Relaxed structures from a DFT study of Pt on Mo's site at the 1/2⟨111⟩ edge dislocation in Mo (Im-3m)

They can include metastable forms and reference structures, such as a clean host or a free molecule. Learned potentials proposed many of the starting structures, and made any amorphous part.

The defect in the dipole's cell (Mo608Pt), relaxed in PBEsol with the first 429 atoms held:
609
Lattice="39.4671 0 0 0.48 30.9928 -2.5555 0 0 7.6665" pbc="T T T"
Mo 0.737 15.525 -1.279
Mo 3.352 15.666 -1.283
Mo 16.553 15.688 -1.271
Mo 5.978 15.79 -1.285
Mo 13.926 15.808 -1.269
Mo 8.623 15.868 -1.281
Mo 11.278 15.875 -1.274
Mo 0.596 20.058 -1.292
Mo 3.249 20.169 -1.292
Mo 16.651 20.191 -1.264
Mo 5.921 20.255 -1.288
Mo 8.605 20.305 -1.281
Mo 11.294 20.31 -1.274
Mo 13.979 20.27 -1.267
Mo 39.84 24.508 -1.276
Mo 3.116 24.606 -1.279
Mo 16.776 24.633 -1.279
Mo 5.853 24.684 -1.278
Mo 8.585 24.732 -1.278
Mo 11.314 24.739 -1.277
Mo 14.043 24.704 -1.277
Mo 36.798 28.696 -1.271
Mo 39.632 28.833 -1.274
Mo 19.711 28.874 -1.284
Mo 2.982 28.958 -1.275
Mo 16.897 29.002 -1.282
Mo 5.782 29.067 -1.276
Mo 8.563 29.141 -1.276
Mo 14.105 29.103 -1.283
Mo 11.332 29.156 -1.281
Mo 7.921 9.15 -0.061
Mo 0.536 0.027 -0.001
Mo 17.433 0.123 -0.001
Mo 3.369 0.162 -0.002
Mo 6.193 0.287 -0.003
Mo 14.602 0.259 -0.001
Mo 8.998 0.365 -0.001
Mo 11.792 0.355 -0.001
Mo 26 4.092 0.002
Mo 28.751 4.053 -0.001
Mo 31.499 4.063 -0.003
Mo 34.255 4.121 -0.004
Mo 23.237 4.174 0.003
Mo 37.024 4.211 -0.005
Mo 0.342 4.321 -0.009
Mo 20.457 4.281 0.006
Mo 3.151 4.448 -0.015
Mo 17.654 4.41 0.012
Mo 6.005 4.602 -0.018
Mo 14.806 4.567 0.015
Mo 11.882 4.737 0
Mo 8.942 4.756 -0.001
Mo 26.061 8.509 -0.007
Mo 28.769 8.474 -0.003
Mo 31.477 8.481 0.001
Mo 34.185 8.527 0.005
Mo 23.36 8.578 -0.009
Mo 36.887 8.604 0.007
Mo 20.668 8.673 -0.008
Mo 39.581 8.703 0.005
Mo 2.783 8.817 0
Mo 17.996 8.785 -0.003
Mo 15.368 8.926 0.015
Mo 5.402 8.957 -0.021
Mo 10.372 9.237 0.008
Mo 36.768 13.08 0.011
Mo 20.845 13.179 -0.012
Mo 39.395 13.207 0.009
Mo 2.541 13.349 0.006
Mo 18.233 13.32 -0.008
Mo 5.145 13.5 0.004
Mo 15.631 13.474 -0.004
Mo 7.76 13.626 0.002
Mo 13.021 13.609 -0.001
Mo 10.391 13.67 0
Mo 39.271 17.75 -0.011
Mo 2.426 17.883 -0.013
Mo 5.066 17.995 -0.012
Mo 15.719 17.981 0.014
Mo 7.724 18.072 -0.007
Mo 10.396 18.096 0.002
Mo 13.065 18.064 0.01
Mo 39.064 22.264 -0.007
Mo 2.286 22.367 -0.008
Mo 15.813 22.448 0.007
Mo 4.986 22.452 -0.007
Mo 7.693 22.509 -0.004
Mo 10.401 22.529 0.001
Mo 13.109 22.507 0.004
Mo 38.8 26.642 0.008
Mo 2.124 26.756 0.004
Mo 4.898 26.854 0.002
Mo 7.657 26.924 0.001
Mo 10.407 26.95 0
Mo 13.156 26.926 -0.003
Mo 15.914 26.857 -0.004
Mo 35.763 30.797 -0.001
Mo 21.696 30.924 -0.001
Mo 38.594 30.931 -0.001
Mo 12.836 9.119 0.058
Mo 4.847 6.682 1.25
Mo 7.726 6.818 1.226
Mo 30.587 1.847 1.276
Mo 25.041 1.926 1.281
Mo 27.819 1.855 1.279
Mo 33.362 1.905 1.274
Mo 22.242 2.038 1.281
Mo 36.157 2.006 1.274
Mo 38.969 2.127 1.272
Mo 19.421 2.17 1.283
Mo 2.33 2.26 1.269
Mo 16.58 2.319 1.285
Mo 5.179 2.408 1.269
Mo 8.033 2.543 1.271
Mo 13.721 2.477 1.281
Mo 10.875 2.571 1.279
Mo 25.12 6.316 1.276
Mo 27.85 6.268 1.276
Mo 30.578 6.262 1.276
Mo 33.309 6.298 1.277
Mo 22.385 6.396 1.278
Mo 36.044 6.367 1.277
Mo 19.643 6.496 1.283
Mo 38.785 6.46 1.275
Mo 2.066 6.567 1.267
Mo 16.886 6.612 1.296
Mo 14.068 6.742 1.31
Mo 11.056 6.852 1.3
Mo 27.882 10.699 1.27
Mo 30.571 10.69 1.277
Mo 33.258 10.725 1.284
Mo 22.534 10.842 1.262
Mo 25.2 10.752 1.264
Mo 35.934 10.801 1.29
Mo 38.594 10.906 1.29
Mo 1.764 11.03 1.288
Mo 19.887 10.957 1.265
Mo 17.268 11.093 1.27
Mo 4.369 11.178 1.281
Mo 14.681 11.264 1.281
Mo 6.945 11.353 1.271
Mo 12.107 11.42 1.286
Mo 9.524 11.462 1.274
Mo 38.463 15.43 1.279
Mo 1.608 15.573 1.275
Mo 17.425 15.642 1.284
Mo 4.225 15.71 1.271
Mo 6.857 15.822 1.271
Mo 14.804 15.772 1.287
Mo 9.509 15.879 1.276
Mo 12.163 15.86 1.284
Mo 1.477 20.097 1.264
Mo 4.138 20.201 1.263
Mo 14.872 20.248 1.29
Mo 6.814 20.276 1.27
Mo 9.502 20.311 1.276
Mo 12.19 20.302 1.284
Mo 1.288 24.542 1.279
Mo 4.029 24.635 1.277
Mo 6.765 24.704 1.276
Mo 9.495 24.739 1.278
Mo 12.223 24.732 1.278
Mo 14.953 24.684 1.278
Mo 37.745 28.743 1.284
Mo 1.106 28.876 1.282
Mo 3.917 28.997 1.28
Mo 17.833 28.961 1.272
Mo 6.712 29.097 1.28
Mo 12.255 29.145 1.275
Mo 15.033 29.074 1.272
Mo 9.486 29.154 1.278
Mo 37.95 4.246 2.55
Mo 1.275 4.361 2.545
Mo 4.096 4.495 2.539
Mo 6.971 4.659 2.537
Mo 26.964 8.493 2.55
Mo 21.564 8.639 2.547
Mo 24.26 8.552 2.547
Mo 6.254 9.014 2.521
Mo 8.748 9.203 2.507
Mo 19.102 13.271 2.546
Mo 0.676 17.796 2.544
Mo 3.303 17.923 2.542
Mo 5.95 18.025 2.544
Mo 0.491 22.3 2.548
Mo 3.185 22.398 2.547
Mo 5.887 22.475 2.549
Mo 1.48 0.072 2.554
Mo 18.378 0.075 2.554
Mo 4.312 0.206 2.554
Mo 15.544 0.216 2.554
Mo 7.13 0.321 2.553
Mo 12.727 0.331 2.556
Mo 9.93 0.373 2.554
Mo 24.16 4.143 2.558
Mo 26.917 4.074 2.557
Mo 29.666 4.051 2.554
Mo 32.417 4.078 2.552
Mo 35.176 4.148 2.552
Mo 21.386 4.243 2.561
Mo 18.592 4.365 2.566
Mo 15.761 4.51 2.57
Mo 12.871 4.684 2.567
Mo 9.923 4.78 2.555
Mo 29.671 8.472 2.554
Mo 32.38 8.492 2.558
Mo 35.087 8.55 2.561
Mo 37.787 8.635 2.562
Mo 1.008 8.739 2.56
Mo 18.882 8.746 2.551
Mo 3.665 8.86 2.552
Mo 16.235 8.876 2.562
Mo 13.665 9.045 2.599
Mo 11.18 9.222 2.593
Mo 35.006 13.008 2.566
Mo 37.646 13.12 2.566
Mo 0.801 13.253 2.564
Mo 3.409 13.399 2.561
Mo 16.498 13.422 2.551
Mo 6.015 13.547 2.559
Mo 13.892 13.569 2.553
Mo 8.635 13.652 2.557
Mo 11.269 13.661 2.556
Mo 16.6 17.945 2.569
Mo 13.952 18.041 2.567
Mo 8.614 18.086 2.55
Mo 11.287 18.092 2.56
Mo 16.712 22.421 2.562
Mo 8.596 22.52 2.553
Mo 11.304 22.526 2.557
Mo 14.012 22.491 2.56
Mo 39.732 26.682 2.562
Mo 3.05 26.791 2.558
Mo 16.837 26.826 2.55
Mo 5.819 26.882 2.557
Mo 8.574 26.938 2.556
Mo 11.323 26.948 2.554
Mo 14.074 26.907 2.552
Mo 36.706 30.841 2.555
Mo 39.539 30.976 2.555
Mo 28.742 1.844 3.833
Mo 25.969 1.896 3.836
Mo 31.511 1.86 3.83
Mo 34.292 1.935 3.829
Mo 23.177 1.997 3.836
Mo 37.092 2.045 3.829
Mo 20.364 2.124 3.837
Mo 0.443 2.17 3.827
Mo 3.277 2.308 3.824
Mo 17.53 2.267 3.84
Mo 14.674 2.425 3.839
Mo 6.132 2.458 3.825
Mo 8.98 2.568 3.826
Mo 11.822 2.555 3.837
Mo 26.031 6.296 3.831
Mo 28.759 6.262 3.831
Mo 31.488 6.269 3.831
Mo 34.22 6.318 3.832
Mo 23.297 6.366 3.832
Mo 36.957 6.397 3.832
Mo 0.233 6.494 3.828
Mo 20.558 6.461 3.835
Mo 2.987 6.605 3.816
Mo 17.809 6.572 3.845
Mo 5.788 6.724 3.801
Mo 8.73 6.847 3.791
Mo 26.093 10.73 3.821
Mo 28.778 10.691 3.827
Mo 31.467 10.697 3.834
Mo 34.152 10.747 3.842
Mo 23.421 10.809 3.817
Mo 36.823 10.834 3.845
Mo 20.767 10.916 3.819
Mo 39.476 10.945 3.845
Mo 18.138 11.045 3.824
Mo 2.636 11.076 3.842
Mo 5.231 11.236 3.833
Mo 15.54 11.203 3.832
Mo 7.805 11.399 3.826
Mo 12.967 11.376 3.841
Mo 10.387 11.468 3.835
Mo 36.719 15.337 3.837
Mo 39.334 15.478 3.833
Mo 2.48 15.62 3.828
Mo 18.296 15.595 3.837
Mo 15.679 15.732 3.841
Mo 5.101 15.752 3.825
Mo 7.739 15.848 3.828
Mo 13.045 15.837 3.841
Mo 10.394 15.881 3.835
Mo 39.184 20.016 3.82
Mo 2.362 20.134 3.819
Mo 5.028 20.23 3.821
Mo 15.762 20.221 3.846
Mo 7.709 20.293 3.827
Mo 10.398 20.313 3.834
Mo 13.085 20.288 3.841
Mo 38.925 24.473 3.838
Mo 2.202 24.575 3.833
Mo 4.942 24.661 3.832
Mo 7.675 24.72 3.832
Mo 10.405 24.741 3.833
Mo 13.133 24.72 3.833
Mo 15.864 24.66 3.832
Mo 38.689 28.789 3.839
Mo 2.045 28.918 3.836
Mo 18.771 28.919 3.827
Mo 4.851 29.034 3.835
Mo 15.964 29.04 3.828
Mo 7.638 29.122 3.835
Mo 13.179 29.128 3.829
Mo 10.409 29.159 3.832
Mo 15.018 6.695 3.86
Mo 12.106 6.833 3.881
Mo 19.324 0.027 5.11
Mo 2.425 0.117 5.11
Mo 5.254 0.248 5.109
Mo 16.488 0.17 5.109
Mo 8.065 0.348 5.109
Mo 13.663 0.298 5.111
Mo 10.86 0.369 5.109
Mo 25.081 4.116 5.113
Mo 27.834 4.061 5.111
Mo 30.582 4.054 5.108
Mo 33.335 4.097 5.107
Mo 22.313 4.207 5.115
Mo 36.099 4.179 5.106
Mo 19.526 4.322 5.119
Mo 38.878 4.283 5.103
Mo 2.211 4.403 5.099
Mo 5.047 4.546 5.093
Mo 16.71 4.458 5.126
Mo 13.843 4.626 5.127
Mo 7.948 4.712 5.099
Mo 10.895 4.772 5.108
Mo 25.16 8.528 5.103
Mo 27.866 8.482 5.106
Mo 30.574 8.474 5.11
Mo 33.283 8.508 5.114
Mo 22.462 8.607 5.102
Mo 35.988 8.576 5.117
Mo 19.774 8.708 5.104
Mo 38.685 8.668 5.117
Mo 1.898 8.776 5.114
Mo 17.114 8.829 5.112
Mo 4.54 8.907 5.101
Mo 14.512 8.981 5.139
Mo 7.095 9.082 5.061
Mo 9.574 9.234 5.087
Mo 35.888 13.042 5.121
Mo 19.972 13.224 5.099
Mo 38.521 13.163 5.121
Mo 1.672 13.3 5.119
Mo 4.277 13.45 5.115
Mo 17.365 13.37 5.104
Mo 14.762 13.523 5.107
Mo 6.886 13.59 5.114
Mo 12.146 13.64 5.111
Mo 9.513 13.667 5.112
Mo 38.4 17.703 5.101
Mo 1.55 17.84 5.099
Mo 17.478 17.906 5.124
Mo 4.184 17.96 5.098
Mo 14.837 18.013 5.123
Mo 6.836 18.051 5.101
Mo 9.504 18.094 5.109
Mo 12.177 18.081 5.118
Mo 1.388 22.334 5.103
Mo 4.085 22.426 5.103
Mo 6.79 22.494 5.105
Mo 9.499 22.527 5.11
Mo 12.207 22.519 5.113
Mo 14.913 22.471 5.117
Mo 37.864 26.6 5.121
Mo 1.196 26.72 5.116
Mo 3.974 26.824 5.113
Mo 17.761 26.792 5.105
Mo 6.739 26.905 5.112
Mo 9.491 26.947 5.111
Mo 12.239 26.94 5.108
Mo 14.993 26.884 5.107
Mo 34.821 30.755 5.111
Mo 37.65 30.886 5.111
Mo 20.75 30.972 5.11
Mo 12.011 9.179 5.168
Mo 6.746 6.771 6.35
Mo 29.665 1.842 6.388
Mo 26.895 1.872 6.391
Mo 32.435 1.88 6.385
Mo 24.11 1.959 6.391
Mo 35.223 1.969 6.385
Mo 21.304 2.08 6.392
Mo 38.03 2.085 6.383
Mo 1.385 2.214 6.382
Mo 18.477 2.218 6.394
Mo 4.227 2.357 6.38
Mo 15.628 2.372 6.396
Mo 7.084 2.505 6.384
Mo 12.77 2.521 6.391
Mo 9.927 2.575 6.386
Mo 24.209 6.34 6.387
Mo 26.94 6.28 6.386
Mo 29.668 6.26 6.387
Mo 32.398 6.281 6.387
Mo 35.132 6.341 6.387
Mo 21.472 6.427 6.389
Mo 37.871 6.428 6.387
Mo 1.149 6.53 6.381
Mo 18.727 6.533 6.397
Mo 3.913 6.644 6.367
Mo 15.956 6.653 6.412
Mo 13.098 6.794 6.433
Mo 9.837 6.851 6.375
Mo 26.987 10.712 6.378
Mo 29.674 10.688 6.385
Mo 32.363 10.709 6.392
Mo 24.31 10.779 6.374
Mo 35.044 10.772 6.399
Mo 21.649 10.878 6.373
Mo 37.71 10.868 6.401
Mo 0.888 10.987 6.401
Mo 19.011 11 6.377
Mo 3.505 11.125 6.396
Mo 16.403 11.146 6.383
Mo 6.089 11.297 6.385
Mo 13.826 11.325 6.396
Mo 8.665 11.438 6.381
Mo 11.248 11.452 6.396
Mo 37.592 15.383 6.391
Mo 19.162 15.543 -1.278
Mo 27.071 19.588 -1.273
Mo 29.65 19.561 -1.284
Mo 32.24 19.632 -1.261
Mo 24.498 19.765 -1.298
Mo 34.82 19.786 -1.276
Mo 21.914 19.943 -1.279
Mo 37.428 19.929 -1.287
Mo 19.295 20.081 -1.269
Mo 28.209 24.143 -1.266
Mo 25.079 24.275 -1.331
Mo 22.27 24.428 -1.302
Mo 37.093 24.396 -1.264
Mo 19.515 24.543 -1.287
Mo 28.267 28.432 -1.277
Mo 31.108 28.446 -1.269
Mo 25.426 28.544 -1.286
Mo 33.959 28.562 -1.268
Mo 22.563 28.72 -1.286
Mo 31.402 24.177 -1.206
Mo 34.308 24.286 -1.244
Mo 26.357 21.905 -0.16
Mo 28.787 12.91 -0.007
Mo 31.46 12.92 0.004
Mo 23.471 13.05 -0.018
Mo 26.12 12.955 -0.014
Mo 34.121 12.982 0.009
Mo 28.798 17.345 -0.007
Mo 26.164 17.402 -0.001
Mo 31.423 17.373 -0.004
Mo 34.045 17.472 -0.002
Mo 23.561 17.562 -0.005
Mo 36.654 17.611 -0.007
Mo 20.959 17.718 0.002
Mo 18.348 17.86 0.01
Mo 28.825 21.811 0.01
Mo 33.786 22.009 0.034
Mo 23.81 22.107 -0.029
Mo 36.397 22.145 0.005
Mo 21.175 22.254 -0.004
Mo 18.505 22.363 0.005
Mo 30.204 26.247 0.015
Mo 27.268 26.263 -0.005
Mo 33.141 26.373 0.022
Mo 24.35 26.459 -0.02
Mo 35.994 26.514 0.018
Mo 21.496 26.632 -0.018
Mo 18.691 26.758 -0.008
Mo 30.144 30.63 0.002
Mo 27.351 30.658 0.001
Mo 32.947 30.69 0.003
Mo 24.54 30.771 -0.002
Mo 31.268 21.83 0.104
Mo 26.068 24.213 1.222
Mo 23.206 24.384 1.243
Mo 27.909 15.135 1.269
Mo 30.564 15.128 1.277
Mo 25.264 15.216 1.264
Mo 33.212 15.191 1.283
Mo 22.642 15.348 1.268
Mo 35.843 15.299 1.282
Mo 20.032 15.494 1.274
Mo 27.939 19.561 1.264
Mo 30.515 19.574 1.293
Mo 25.361 19.709 1.255
Mo 33.098 19.674 1.292
Mo 35.684 19.836 1.274
Mo 22.784 19.892 1.272
Mo 20.173 20.038 1.284
Mo 38.302 19.974 1.266
Mo 17.535 20.157 1.29
Mo 29.309 24.144 1.317
Mo 32.41 24.213 1.326
Mo 35.247 24.321 1.307
Mo 38.011 24.433 1.286
Mo 20.432 24.506 1.263
Mo 17.69 24.607 1.274
Mo 29.212 28.422 1.284
Mo 26.376 28.496 1.273
Mo 32.059 28.481 1.285
Mo 34.91 28.608 1.287
Mo 23.52 28.659 1.27
Mo 20.663 28.825 1.27
Mo 27.152 21.833 2.409
Mo 27.009 12.935 2.544
Mo 24.352 13.014 2.538
Mo 21.717 13.132 2.54
Mo 29.68 17.323 2.546
Mo 27.043 17.382 2.548
Mo 37.524 17.658 2.548
Mo 24.671 22.053 2.498
Mo 22.058 22.21 2.543
Mo 25.329 26.38 2.54
Mo 22.438 26.582 2.534
Mo 19.623 26.72 2.544
Mo 29.679 12.906 2.553
Mo 32.349 12.934 2.561
Mo 32.301 17.399 2.554
Mo 24.436 17.518 2.555
Mo 34.917 17.515 2.554
Mo 21.828 17.665 2.553
Mo 19.221 17.816 2.563
Mo 32.082 21.9 2.628
Mo 34.644 22.056 2.576
Mo 37.28 22.184 2.555
Mo 19.398 22.33 2.556
Mo 28.246 26.22 2.565
Mo 31.201 26.282 2.571
Mo 34.101 26.425 2.579
Mo 36.934 26.559 2.569
Mo 28.284 30.637 2.558
Mo 31.077 30.642 2.559
Mo 25.482 30.726 2.554
Mo 33.886 30.725 2.558
Mo 22.652 30.867 2.554
Mo 29.592 21.77 2.677
Mo 28.793 15.128 3.827
Mo 31.449 15.142 3.836
Mo 26.143 15.185 3.82
Mo 34.091 15.222 3.839
Mo 23.513 15.301 3.82
Mo 20.901 15.445 3.827
Mo 28.813 19.512 3.813
Mo 26.235 19.677 3.829
Mo 33.957 19.733 3.839
Mo 23.644 19.829 3.818
Mo 36.557 19.883 3.826
Mo 21.046 19.991 3.834
Mo 18.417 20.12 3.844
Mo 27.075 24.104 3.804
Mo 24.133 24.348 3.785
Mo 21.35 24.47 3.813
Mo 18.601 24.576 3.827
Mo 30.16 28.425 3.842
Mo 27.324 28.453 3.831
Mo 33.009 28.519 3.841
Mo 24.474 28.6 3.826
Mo 35.86 28.655 3.842
Mo 21.612 28.774 3.826
Mo 31.381 19.595 3.857
Mo 30.461 24.168 3.869
Mo 33.375 24.255 3.874
Mo 36.175 24.359 3.853
Pt 27.957 21.761 5.044
Mo 25.428 22.009 5.018
Mo 27.898 12.919 5.102
Mo 30.57 12.911 5.111
Mo 25.235 12.983 5.095
Mo 33.236 12.955 5.119
Mo 22.593 13.089 5.094
Mo 30.554 17.344 5.111
Mo 27.919 17.351 5.107
Mo 33.175 17.432 5.109
Mo 25.299 17.462 5.102
Mo 22.694 17.613 5.107
Mo 35.786 17.564 5.107
Mo 20.092 17.768 5.116
Mo 35.518 22.102 5.121
Mo 22.91 22.16 5.091
Mo 38.17 22.223 5.108
Mo 20.287 22.293 5.11
Mo 17.609 22.394 5.115
Mo 29.227 26.21 5.116
Mo 26.295 26.305 5.096
Mo 32.176 26.326 5.141
Mo 23.393 26.524 5.091
Mo 35.049 26.47 5.131
Mo 20.556 26.677 5.097
Mo 29.213 30.629 5.114
Mo 26.418 30.688 5.11
Mo 32.01 30.661 5.114
Mo 23.598 30.817 5.11
Mo 30.487 21.816 5.209
Mo 32.942 21.956 5.162
Mo 29.679 15.123 6.387
Mo 27.026 15.158 6.377
Mo 32.332 15.164 6.394
Mo 24.387 15.256 6.375
Mo 34.968 15.26 6.394
Mo 21.771 15.396 6.381
